Relaxed point defects in GeNbSb (P4/nmm)

Each is one defect in a periodic cell, named by the atoms that it adds and removes. Nearby atoms may have rearranged, and its site needn't be the most stable one. Unless it was free, the lattice is the bulk crystal's, which may come from another functional.

One interstitial H atom (Ge4HNb4Sb4), relaxed in r2SCAN with the lattice free:
13
Lattice="-3.7734 -3.7487 -0.0142 -3.7735 3.7487 -0.0142 11.2888 0 -8.2232" pbc="T T T"
Ge 8.432 -0.951 -8.179
Ge 4.659 -0.937 -8.193
Ge 6.559 0.93 -8.188
Ge 6.589 -2.818 -8.03
Nb 4.671 -2.818 -6.162
Nb 4.699 0.93 -6.15
Sb 2.797 -0.949 -5.021
Sb 2.797 2.81 -5.021
Sb 0.852 -2.818 -3.194
Sb 0.925 0.93 -3.14
Nb -0.989 -0.928 -1.974
Nb -0.989 2.789 -1.974
H -1.46 0.93 -1.515
